Relaxed structures: Fm-3m LaS(100) on P63/mmc Zr(0001)

8 cells of LaS(100) on 15 of Zr(0001), with [010] along [7-5-20]; the film is strained by +1.4% and −2.5% in the plane and +0.4% along its normal. The learned potential PET-MAD placed the film on the substrate, for up to three pairs of terminations. DFT then relaxed up to 6 Å on each side of the interface, with the rest of the substrate held and the rest of the film rigid, and the same atoms of each slab alone.

The interface (32 La, 32 S and 75 Zr atoms), relaxed in r2SCAN+rVV10:
139
Lattice="-3.2363 11.2109 0 -11.3271 -2.8027 0 0 0 35.84" pbc="T T F"
Zr -9.721 -1.869 6.937
Zr -11.339 0.934 6.937
Zr -8.102 0.934 6.937
Zr -4.866 0.934 6.937
Zr -1.63 0.934 6.937
Zr -12.957 3.737 6.937
Zr -9.721 3.737 6.937
Zr -6.484 3.737 6.937
Zr -3.248 3.737 6.937
Zr -11.339 6.539 6.937
Zr -8.102 6.539 6.937
Zr -4.866 6.539 6.937
Zr -9.721 9.342 6.937
Zr -6.484 9.342 6.937
Zr -3.248 9.342 6.937
Zr -11.326 -0.936 9.364
Zr -8.09 -0.936 9.364
Zr -4.854 -0.936 9.364
Zr -9.708 1.866 9.364
Zr -6.472 1.866 9.364
Zr -3.236 1.866 9.364
Zr -11.326 4.669 9.364
Zr -8.09 4.669 9.364
Zr -4.854 4.669 9.364
Zr -1.617 4.669 9.364
Zr -12.944 7.472 9.364
Zr -9.708 7.472 9.364
Zr -6.472 7.472 9.364
Zr -3.236 7.472 9.364
Zr -4.854 10.275 9.364
Zr -9.709 -1.868 11.972
Zr -11.327 0.934 11.972
Zr -8.091 0.934 11.972
Zr -4.855 0.934 11.972
Zr -1.618 0.934 11.972
Zr -12.945 3.737 11.972
Zr -9.709 3.737 11.972
Zr -6.473 3.737 11.972
Zr -3.236 3.737 11.972
Zr -11.327 6.54 11.972
Zr -8.091 6.54 11.972
Zr -4.855 6.54 11.972
Zr -9.709 9.342 11.972
Zr -6.473 9.342 11.972
Zr -3.236 9.342 11.972
Zr -6.452 1.856 14.439
Zr -8.037 -1.026 14.474
Zr -11.358 -0.872 14.536
Zr -11.278 4.642 14.532
Zr -4.748 4.67 14.474
Zr -12.944 7.393 14.5
Zr -6.543 7.468 14.535
Zr -3.167 7.513 14.501
Zr -4.925 -0.863 14.647
Zr -9.812 1.904 14.609
Zr -3.334 1.893 14.646
Zr -1.631 4.585 14.64
Zr -8.174 4.742 14.609
Zr -9.642 7.528 14.64
Zr -4.849 10.273 14.571
Zr -9.768 -1.911 16.74
Zr -8.18 0.906 16.717
Zr -6.493 3.828 16.716
Zr -4.849 6.611 16.74
Zr -1.728 0.953 17.013
Zr -12.866 3.756 17.009
Zr -11.305 6.461 17.009
Zr -6.542 9.425 17.013
Zr -3.274 9.364 17.097
Zr -11.388 0.76 17.404
Zr -5.107 1.08 17.393
Zr -9.593 3.669 17.4
Zr -3.287 3.934 17.403
Zr -7.971 6.679 17.404
Zr -9.906 9.287 17.403
S -12.977 5.622 19.158
S -4.893 10.298 19.236
La -4.427 7.34 19.711
La -13.425 8.571 19.712
La -8.271 0.721 19.779
La -6.379 3.998 19.779
S -11.132 0.117 20.012
S -5.374 1.233 20.03
La -2.534 1.882 20.036
La -12.109 2.821 20.017
S -9.282 3.49 20.028
S -3.517 4.573 20.023
La -10.117 6.272 20.017
S -7.287 6.778 20.013
S -10.574 9.166 20.023
La -7.752 9.661 20.036
S -4.276 7.593 22.73
S -13.57 8.312 22.73
S -8.296 0.629 22.782
S -6.313 4.065 22.782
La -11.137 -0.079 22.883
La -5.443 1.273 22.9
S -2.628 1.985 22.919
S -11.985 2.712 22.912
La -9.171 3.425 22.895
La -3.476 4.776 22.888
La -12.799 5.52 22.938
S -9.961 6.218 22.912
La -7.119 6.879 22.883
La -10.73 9.028 22.888
S -7.889 9.689 22.919
La -5.049 10.387 22.919
S -11.147 -0.107 25.794
La -8.313 0.594 25.802
S -5.483 1.295 25.794
La -2.65 1.996 25.802
La -11.954 2.696 25.802
S -9.124 3.397 25.794
La -6.291 4.098 25.802
S -3.461 4.798 25.794
S -12.765 5.499 25.794
La -9.932 6.2 25.802
S -7.101 6.9 25.794
La -4.268 7.601 25.802
La -13.573 8.302 25.802
S -10.742 9.002 25.794
La -7.909 9.703 25.802
S -5.079 10.404 25.794
La -11.148 -0.106 28.606
La -5.485 1.295 28.606
La -9.125 3.397 28.606
La -3.462 4.798 28.606
La -12.766 5.499 28.606
La -7.103 6.901 28.606
La -10.744 9.003 28.606
La -5.08 10.404 28.606
S -8.316 0.594 28.858
S -2.652 1.996 28.858
S -11.956 2.697 28.858
S -6.293 4.098 28.858
S -9.934 6.2 28.858
S -4.27 7.601 28.858
S -13.575 8.302 28.858
S -7.911 9.703 28.858

The strained slab of Fm-3m LaS(100) alone (32 La and 32 S atoms), relaxed in r2SCAN+rVV10:
64
Lattice="-3.2363 11.2109 0 -11.3271 -2.8027 0 0 0 22.4" pbc="T T F"
S -11.155 -0.103 6.697
S -5.491 1.298 6.697
S -9.132 3.4 6.697
S -3.469 4.801 6.697
S -12.773 5.502 6.697
S -7.109 6.903 6.697
S -10.75 9.005 6.697
S -5.087 10.407 6.697
La -8.323 0.597 6.949
La -2.66 1.999 6.949
La -11.964 2.699 6.949
La -6.301 4.101 6.949
La -9.941 6.203 6.949
La -4.278 7.604 6.949
La -13.582 8.305 6.949
La -7.918 9.706 6.949
La -11.155 -0.104 9.732
La -5.491 1.297 9.732
La -9.132 3.399 9.731
La -3.468 4.8 9.731
La -12.773 5.501 9.731
La -7.109 6.903 9.731
La -10.75 9.004 9.732
La -5.087 10.406 9.731
S -8.322 0.596 9.755
S -2.659 1.998 9.755
S -11.963 2.699 9.755
S -6.3 4.1 9.755
S -9.941 6.202 9.755
S -4.277 7.603 9.755
S -13.582 8.304 9.755
S -7.918 9.706 9.755
S -11.155 -0.106 12.655
La -8.321 0.595 12.664
S -5.491 1.295 12.655
La -2.658 1.996 12.664
La -11.962 2.697 12.664
S -9.132 3.397 12.655
La -6.299 4.098 12.664
S -3.468 4.798 12.655
S -12.773 5.499 12.655
La -9.94 6.2 12.664
S -7.109 6.901 12.655
La -4.276 7.601 12.664
La -13.58 8.302 12.664
S -10.75 9.002 12.655
La -7.917 9.704 12.664
S -5.087 10.404 12.655
La -11.156 -0.106 15.468
La -5.492 1.295 15.468
La -9.133 3.397 15.468
La -3.47 4.799 15.468
La -12.774 5.499 15.468
La -7.111 6.901 15.468
La -10.751 9.003 15.468
La -5.088 10.404 15.468
S -8.323 0.595 15.719
S -2.66 1.996 15.719
S -11.964 2.697 15.719
S -6.301 4.098 15.719
S -9.942 6.2 15.719
S -4.278 7.601 15.719
S -13.582 8.302 15.719
S -7.919 9.704 15.719
